Relaxed structures: amorphous Ga49Sn27In17Zn7 oxide

A learned potential made each cell by melting and quenching, and DFT then relaxed it at 0 K.

A cell of the glass, with its volume free (Ga19In7O62Sn10Zn3), relaxed in r2SCAN+rVV10:
101
Lattice="10.6438 0 0 0 10.6438 0 0 0 10.6438" pbc="T T T"
O 9.789 4.649 0.042
O 2.693 0.673 0.191
O 9.783 7.497 0.192
O 1.837 8.39 0.205
O 5.956 5.277 0.489
Ga 8.012 0.633 0.726
Sn 5.545 3.114 0.944
Ga 4.436 0.398 0.983
In 0.726 0.848 1.004
O 3.783 6.981 0.957
Zn 7.923 8.084 1.017
O 1.453 5.762 1.121
O 3.615 3.98 1.172
O 9.362 1.718 1.426
O 8.133 6.047 1.426
O 6.332 1.053 1.481
Sn 10.189 6.011 1.635
O 8.552 9.75 1.664
Ga 2.438 8.692 1.929
O 4.089 9.55 2.147
Sn 3.115 5.643 2.32
O 4.276 1.779 2.457
O 6.515 3.696 2.543
Ga 6.59 5.769 2.467
O 1.144 9.917 2.544
O 1.157 2.164 2.605
O 6.669 7.786 2.745
O 9.748 4.534 3.085
Sn 9.805 2.472 3.229
Ga 2.86 2.611 3.182
O 10.163 7.339 3.218
O 4.87 5.697 3.31
O 2.374 7.332 3.262
Ga 5.36 8.995 3.357
In 9.588 9.394 3.42
In 6.242 1.794 3.646
O 2.483 4.349 3.699
O 10.132 0.621 4.145
O 7.321 5.491 4.217
O 5.802 10.561 4.302
O 8.142 2.246 4.378
Ga 0.978 7.176 4.514
In 1.443 0.223 4.551
Ga 5.579 4.782 4.745
Ga 9.175 5.098 4.945
O 5.154 8.132 5.027
O 2.502 2.111 5.056
O 5.095 3.056 5.092
In 7.107 7.469 5.088
O 8.296 9.227 5.105
O 10.473 3.082 5.159
Ga 1.467 3.957 5.218
O 0.436 5.571 5.259
O 0.65 8.757 5.437
O 2.973 10.078 5.594
O 8.761 6.66 6.009
In 5.077 9.94 6.184
Sn 9.058 2.213 6.339
O 5.731 5.807 6.333
O 2.523 6.851 6.283
O 8.206 4.058 6.359
Sn 3.856 2.578 6.736
O 2.572 4.214 6.683
O 10.195 0.438 6.908
Sn 2.118 8.765 6.897
O 7.562 1.07 7.014
Sn 8.545 9.894 6.978
Zn 4.375 6.928 7.15
Ga 6.741 4.612 7.348
O 4.728 0.867 7.53
Ga 1.638 5.698 7.517
O 6.729 9.084 7.459
O 3.996 8.813 7.676
Ga 9.155 6.612 7.773
O 5.475 3.403 7.857
O 10.459 5.35 7.922
O 10.062 2.663 8.087
O 2.506 1.871 8.201
O 9.424 8.435 8.177
O 1.631 10.087 8.399
Ga 0.48 1.135 8.543
O 1.384 7.428 8.542
O 7.664 5.702 8.61
Zn 6.371 1.756 8.698
Ga 3.369 0.18 8.94
O 4.017 6.399 9.043
Ga 6.295 9.452 9.249
Ga 0.104 3.983 9.253
O 1.903 4.843 9.285
O 7.439 0.224 9.635
Sn 0.218 8.734 9.682
O 4.707 10.012 9.994
O 10.331 10.637 9.983
O 4.701 2.074 10.142
O 0.82 2.435 10.14
In 2.806 3.022 10.074
Ga 2.389 6.634 10.136
O 6.596 7.921 10.237
O 7.202 3.028 10.255
Sn 7.853 4.865 10.421
Ga 5.166 6.809 10.383

A cell of the glass, with its volume free (Ga19In7O63Sn11Zn2), relaxed in r2SCAN+rVV10:
102
Lattice="10.8067 0 0 0 10.8067 0 0 0 10.8067" pbc="T T T"
O 0.869 7.345 0.045
O 2.39 9.484 0.044
In 10.27 5.751 0.232
Ga 1.322 0.12 0.341
O 9.101 4.105 0.252
O 6.499 6.338 0.324
O 3.664 4.791 0.373
O 10.392 10.23 0.406
O 6.513 3.044 0.65
O 4.575 1.012 0.697
O 9.061 7.35 0.771
Ga 10.477 8.485 0.833
O 9.801 1.823 1.014
Ga 7.304 7.907 1.102
In 5.625 4.812 1.276
In 3.659 8.582 1.462
In 6.256 0.182 1.669
Ga 9.303 0.187 1.776
Ga 3.329 1.784 1.828
Sn 8.402 3.145 1.803
O 5.667 8.841 1.835
O 2.027 3.123 2.037
Sn 2.584 5.06 2.042
O 7.998 9.676 1.99
O 1.791 0.657 2.058
O 0.658 5.624 2.17
O 3.118 6.919 2.624
O 7.829 1.411 2.727
O 10.757 8.581 2.659
O 7.191 4.335 2.944
O 4.378 4.555 2.91
O 7.375 7.262 3.062
O 9.952 3.307 3.289
Ga 0.139 6.902 3.389
O 3.046 9.406 3.395
O 10.198 0.507 3.472
O 4.167 1.859 3.489
Sn 0.882 2.149 3.484
O 5.741 10.7 3.689
Sn 6.627 8.933 3.812
Ga 7.67 5.78 4.09
O 9.552 5.905 4.142
In 0.942 9.81 4.055
In 5.428 3.436 4.309
Ga 3.228 7.623 4.421
Sn 3.883 0.133 4.574
O 1.9 0.854 4.683
Sn 8.536 1.11 4.679
O 1.472 3.816 4.668
O 1.283 7.635 4.682
O 5.084 8.159 4.809
O 8.05 9.865 5.004
Sn 10.248 4.303 5.178
O 6.979 2.299 5.296
O 6.31 5.467 5.298
O 10.103 2.286 5.548
O 3.377 6.197 5.694
Ga 2.769 4.439 6.007
O 3.063 9.622 6.006
O 0.042 9.893 5.977
O 4.459 3.612 6.135
O 5.065 0.458 6.205
Zn 5.147 6.911 6.295
O 9.428 7.598 6.365
O 8.693 4.678 6.467
O 0.642 5.375 6.483
Zn 0.603 7.41 6.507
Ga 9.127 9.427 6.597
O 8.482 0.784 6.816
Ga 6.572 1.317 6.931
Ga 1.596 10.183 7.106
In 6.358 4.456 7.19
Ga 10.065 1.693 7.331
Ga 8.819 6.29 7.477
Ga 4.485 9.998 7.493
O 0.92 1.023 7.612
O 2.242 3.568 7.782
O 4.9 8.204 7.816
O 7.053 6.449 7.892
O 1.324 8.514 7.951
O 6.66 2.682 8.222
Sn 0.629 4.717 8.393
O 8.876 9.529 8.4
O 3.061 10.797 8.372
O 5.984 0.153 8.48
Ga 2.425 1.749 8.614
O 10.131 3.034 8.586
O 5.014 5.278 8.679
O 2.278 5.939 8.766
O 9.997 6.023 8.866
Ga 3.467 4.518 9.327
Ga 7.468 10.096 9.332
O 3.98 2.642 9.365
Sn 5.743 7.093 9.359
Sn 2.267 7.822 9.521
Sn 5.777 1.891 9.917
O 1.351 1.651 10.184
O 6.786 8.634 10.176
Ga 10.585 2.773 10.435
O 0.902 4.288 10.368
O 4.02 7.529 10.41
O 7.282 0.643 10.643

A cell of the glass, with its volume free (Ga18In6O59Sn10Zn3), relaxed in r2SCAN+rVV10:
96
Lattice="10.4985 0 0 0 10.4985 0 0 0 10.4985" pbc="T T T"
Ga 2.968 8.157 0.147
O 1.313 9.115 0.23
Ga 1.217 5.748 0.409
O 9.158 10.167 0.404
Sn 7.397 0.448 0.515
In 9.563 3.166 0.479
Ga 8.515 6.688 0.477
O 0.618 1.754 0.611
O 4.521 6.094 0.576
O 5.924 3.723 1.226
O 5.716 0.936 1.437
O 0.464 4.441 1.388
Zn 5.776 7.396 1.455
O 4.108 8.715 1.478
Sn 4.011 4.292 1.674
O 1.806 7.002 1.736
Sn 3.869 0.212 1.785
O 9.547 7.643 1.795
O 7.421 6.222 1.981
Ga 1.601 1.891 2.118
O 3.391 2.34 2.142
Sn 0.743 8.823 2.174
O 8.733 3.485 2.415
O 1.914 0.053 2.505
O 7.966 0.864 2.51
O 6.622 8.796 2.62
Sn 7.059 4.468 2.853
O 2.697 4.754 3.145
Ga 8.335 8.283 3.072
Zn 10.339 4.23 3.21
O 5.171 5.16 3.278
Ga 6.315 1.117 3.351
O 9.802 9.508 3.474
O 0.702 2.437 3.634
O 4.653 0.127 3.673
Ga 1.961 6.404 3.679
In 9.512 1.019 3.885
O 6.376 2.842 4.009
O 1.656 8.24 3.986
O 0.246 5.762 4.246
Ga 5.68 9.136 4.188
Ga 4.058 4.597 4.676
O 7.841 7.463 4.679
O 8.021 4.908 4.785
O 6.869 10.41 4.953
Ga 1.813 2.093 5.215
O 4.998 7.797 5.223
O 0.866 0.51 5.442
O 3.475 2.936 5.42
O 2.812 5.886 5.407
O 8.811 2.069 5.453
Sn 9.377 6.445 5.494
Ga 1.016 9.177 5.476
Sn 7.274 3.324 5.808
O 5.511 4.599 6.05
O 9.908 8.366 5.986
In 6.409 6.566 6.198
O 0.873 3.222 6.332
Ga 1.729 4.839 6.532
Sn 6.569 0.201 6.934
O 6.05 2.125 6.877
In 3.867 8.248 6.93
O 1.91 8.503 6.956
O 0.286 5.873 7.117
O 4.638 10.191 7.076
Ga 4.439 3.139 7.217
O 8.268 6.349 7.226
In 9.863 1.989 7.339
O 6.976 8.635 7.362
Ga 8.849 8.96 7.394
O 8.499 0.296 7.488
O 8.364 3.585 7.509
O 3.075 4.5 7.737
O 5.118 6.818 8.013
O 3.5 1.857 8.17
Zn 0.893 7.482 8.298
Sn 9.342 5.068 8.447
O 0.679 0.891 8.537
O 9.986 8.676 8.741
O 5.354 3.99 8.85
Ga 4.222 0.27 8.915
Ga 6.015 8.405 9.033
O 0.055 3.547 9.055
Sn 4.014 5.477 9.207
O 4.082 8.806 9.203
O 6.183 10.424 9.289
In 1.958 2.353 9.5
O 2.311 6.713 9.526
Ga 0.061 10.151 9.74
O 10.145 6.314 9.907
Ga 6.68 3.648 10.031
O 7.844 2.211 10.14
O 8.068 4.92 10.065
O 3.24 0.701 10.426
O 7.071 7.793 10.368
O 2.794 4.226 10.478

A cell of the glass, with its volume free (Ga18In6O59Sn10Zn3), relaxed in r2SCAN+rVV10:
96
Lattice="10.6467 0 0 0 10.6467 0 0 0 10.6467" pbc="T T T"
O 10.495 0.858 0.148
In 6.212 3.152 0.056
Ga 9.232 8.564 0.086
O 0.138 7.501 0.496
O 5.562 10.47 0.832
O 7.653 1.828 0.968
O 7.831 7.701 1
Sn 3.655 0.589 1.23
Ga 3.368 7.646 1.271
O 8.8 4.817 1.45
Sn 6.74 6.037 1.472
O 5.123 7.28 1.649
Sn 0.224 5.846 1.7
O 9.446 9.677 1.698
O 5.875 4.254 1.854
O 2.214 6.388 1.95
Ga 0.073 0.448 2.005
O 1.905 1.265 2.087
O 3.29 9.297 2.234
Ga 6.605 0.695 2.254
Ga 8.668 3.182 2.64
O 4.829 1.259 2.722
Ga 8.353 8.46 2.674
O 10.178 2.076 2.813
O 9.909 7.02 2.996
O 0.731 4.51 3.12
Ga 1.401 2.698 3.318
O 7.186 6.794 3.318
O 7.086 9.845 3.261
O 7.231 2.146 3.394
In 5.127 3.165 3.455
O 3.117 3.522 3.542
Zn 5.397 7.866 3.5
O 0.726 10.082 3.586
In 2.576 5.518 3.837
Ga 2.46 9.463 3.885
O 8.447 4.301 4.114
O 4.603 6.081 4.137
Sn 8.832 6.195 4.475
O 2.156 7.723 4.497
O 8.711 8.404 4.616
Ga 10.233 9.448 4.821
O 1.393 2.119 5.163
O 5.594 8.608 5.235
Zn 7.515 2.69 5.287
O 3.302 10.411 5.264
O 5.739 3.629 5.406
Sn 7.228 9.795 5.366
O 9.162 0.098 5.608
Sn 5.609 5.556 5.694
O 10.295 5.997 5.876
O 6.548 0.963 5.952
O 2.448 5.436 5.984
O 7.48 6.187 6.042
Ga 2.744 1.276 6.161
Sn 1.542 7.274 6.337
O 0.295 8.813 6.394
In 10.422 1.626 6.458
O 8.958 3.037 6.467
Zn 4.303 9.235 6.547
Ga 9.658 4.639 6.982
O 7.553 8.82 7.163
O 3.279 7.803 7.34
O 1.527 0.681 7.403
O 4 2.131 7.388
Ga 5.717 1.266 7.557
Ga 2.008 4.845 7.639
O 5.471 5.888 7.618
O 0.54 3.738 7.752
In 9.453 9.317 7.846
O 5.083 10.252 8.023
O 1.084 6.432 8.145
Sn 7.33 6.894 8.06
O 9.791 0.729 8.305
O 8.55 5.247 8.306
Ga 4.183 6.824 8.684
O 3.355 4.683 8.848
O 6.772 1.882 8.981
Ga 3.503 2.835 9.09
O 8.944 7.613 9.077
O 0.485 9.136 9.187
O 5.817 7.605 9.309
Sn 1.223 0.337 9.359
Ga 0.411 3.396 9.642
O 1.826 2.306 9.677
O 9.26 3.093 9.748
Ga 1.208 7.48 9.651
In 6.01 9.592 9.733
Sn 8.608 1.218 9.898
O 8.096 9.938 9.853
Ga 8.817 4.877 10.137
O 3.029 7.372 10.099
O 6.911 5.147 10.259
O 2.856 10.376 10.284
O 0.209 5.023 10.448
O 4.344 2.301 10.614

A cell of the glass, with its volume free (Ga19In7O61Sn10Zn2), relaxed in r2SCAN+rVV10:
99
Lattice="10.6883 0 0 0 10.6883 0 0 0 10.6883" pbc="T T T"
O 0.413 7.734 0.049
Ga 9.749 9.169 0.063
Ga 4.203 1.614 0.175
O 1.374 3.374 0.234
O 6.139 4.128 0.528
O 8.428 7.817 0.511
Sn 0.975 1.386 0.629
Ga 10.416 4.242 0.633
O 8.613 4.495 0.754
Ga 4.412 9.355 0.798
O 3.877 3.16 1.007
Sn 2.159 7.154 1.038
O 6.982 1.259 1.167
O 9.956 2.238 1.173
O 4.263 0.348 1.561
O 6.543 6.481 1.741
O 9.348 10.032 1.722
O 0.719 5.405 1.84
O 3.558 5.627 1.869
Zn 2.366 4.071 1.968
O 3.962 8.084 2.027
O 1.615 10.648 2.087
Sn 8.593 1.192 2.277
Sn 7.29 4.481 2.274
Ga 8.152 7.404 2.315
O 1.745 2.443 2.688
O 1.405 7.86 2.714
Ga 5.005 6.457 2.831
Sn 3.054 0.929 3.187
In 0.129 9.661 3.241
O 8.027 2.908 3.313
O 8.623 5.725 3.313
O 5.707 4.677 3.505
O 9.722 7.838 3.481
Sn 0.221 6.115 3.673
O 10.024 0.969 3.772
O 7.464 0.404 3.884
O 7.191 7.98 3.861
O 4.671 1.814 3.956
In 2.93 8.197 4.141
Ga 0.54 2.324 4.265
O 0.241 4.17 4.383
O 4.628 7.104 4.516
O 3.663 10.144 4.564
Ga 5.19 3.431 4.723
Ga 7.563 9.537 4.738
O 1.843 6.486 4.881
O 1.955 1.385 4.957
Ga 8.41 6.902 4.983
O 1.215 9.321 5.082
In 8.216 1.86 5.225
Ga 5.155 0.607 5.405
O 10.023 6.247 5.717
O 6.254 2.271 5.888
O 8.794 8.729 5.908
O 6.105 9.761 5.859
O 10.124 2.363 5.993
Ga 2.402 0.053 6.126
O 4.142 4.033 6.078
O 7.063 6.167 6.063
Ga 10.38 4.371 6.204
In 5.65 7.741 6.308
In 2.77 5.542 6.509
In 0.408 8.147 6.592
O 3.979 0.903 6.837
O 8.468 0.511 7.091
O 8.814 3.988 7.23
O 1.273 4.238 7.15
O 3.959 7.118 7.172
Ga 7.377 5.143 7.526
O 1.712 9.842 7.579
In 4.723 2.699 7.701
Ga 8.401 9.304 7.73
O 1.471 6.912 7.896
Sn 9.441 2.047 7.976
O 6.842 8.294 8.103
O 9.821 8.133 8.31
O 6.181 4.041 8.406
O 0.46 2.122 8.871
O 3.394 3.822 8.946
Zn 3.335 7.337 8.924
Ga 1.437 3.767 8.994
O 7.834 5.839 9.206
Ga 0.119 6.734 9.182
O 5.327 1.351 9.422
Ga 1.957 10.121 9.355
O 8.087 2.272 9.451
O 10.618 4.944 9.536
O 8.494 10.053 9.52
Ga 7.464 4.033 9.937
O 5.041 6.616 9.947
Sn 6.831 7.473 9.978
Sn 7.011 0.528 10.073
O 2.612 1.007 10.11
O 2.552 5.955 10.193
O 3.016 8.818 10.26
O 0.37 10.424 10.256
Sn 4.297 4.816 10.574
O 6.029 9.346 10.61

A cell of the glass, with its volume free (Ga18In6O59Sn10Zn3), relaxed in r2SCAN+rVV10:
96
Lattice="10.6621 0 0 0 10.6621 0 0 0 10.6621" pbc="T T T"
Ga 8.559 5.203 0.035
Ga 0.074 3.416 0.076
O 6.654 5.268 0.122
Zn 8.09 8.717 0.183
Ga 3.358 0.607 0.523
Sn 5.293 3.828 0.535
O 10.359 5.135 0.591
O 3.491 2.483 0.918
Ga 0.026 7.03 0.934
O 8.803 7.005 0.943
O 6.417 2.283 1.094
O 8.231 10.392 1.121
O 6.336 7.876 1.171
O 4.869 10.531 1.188
Sn 0.03 0.247 1.444
O 0.721 2.299 1.375
Sn 2.878 5.854 1.407
O 0.202 8.887 1.653
O 2.071 0.148 1.827
O 3.339 7.824 1.802
O 4.72 5.138 2.09
Sn 4.984 8.797 2.338
O 1.208 6.565 2.394
Ga 5.628 1.255 2.471
Zn 7.764 7.243 2.603
Sn 2.302 2.318 2.675
O 9.607 1.065 2.881
O 2.373 4.347 2.946
In 1.769 8.679 3.107
O 4.031 1.604 3.407
O 7.325 5.554 3.417
O 5.887 10.182 3.498
In 7.968 10.586 3.534
O 6.987 1.799 3.649
O 10.238 4.073 3.666
O 5.258 7.427 3.86
O 8.344 8.614 3.884
Sn 5.429 5.418 3.994
Sn 1.018 5.428 4.054
O 3.506 9.31 4.13
O 1.261 1.657 4.246
O 10.062 6.674 4.197
Sn 9.912 2.286 4.506
O 5.245 3.663 4.725
O 0.547 9.59 4.66
O 2.147 7.12 4.823
In 8.728 5.254 4.895
Ga 9.833 8.365 4.924
In 4.349 0.326 5.031
Ga 3.951 7.76 5.245
O 8.9 0.612 5.347
Ga 6.64 2.653 5.318
O 8.408 3.301 5.422
O 4.478 6.015 5.768
Ga 0.896 0.369 5.859
O 0.718 5.039 6.032
O 5.795 1.175 6.243
O 0.119 2.069 6.403
O 2.689 0.413 6.459
O 7.722 6.247 6.502
Zn 1.224 6.879 6.614
O 10.203 7.771 6.68
O 4.509 8.899 6.774
O 7.768 9.234 7.035
Ga 8.68 0.256 7.122
O 6.571 3.4 7.234
In 1.231 3.506 7.261
Ga 4.061 5.293 7.412
O 10.468 10.412 7.38
O 3.281 3.613 7.614
Ga 7.083 5.022 7.802
O 2.615 6.429 7.818
Sn 8.66 7.498 7.913
Ga 6.092 9.133 7.856
Ga 5.985 1.811 8.06
Sn 3.394 10.228 8.11
O 7.723 1.081 8.506
O 5.509 5.784 8.462
O 5.284 10.643 8.608
O 8.559 5.641 8.845
O 1.905 9.071 8.786
Ga 0.163 9.768 9.042
O 6.992 8.035 9.134
O 1.266 3.349 9.335
Ga 2.698 7.425 9.338
O 5.055 2.732 9.445
O 2.815 0.967 9.456
Ga 3.14 3.024 9.48
O 9.688 8.377 9.454
O 4.352 8.036 9.723
Ga 5.79 6.906 10.106
O 10.358 0.492 10.17
O 8.894 3.246 10.439
O 3.624 4.831 10.437
In 8.04 1.397 10.578
O 1.64 6.74 10.612
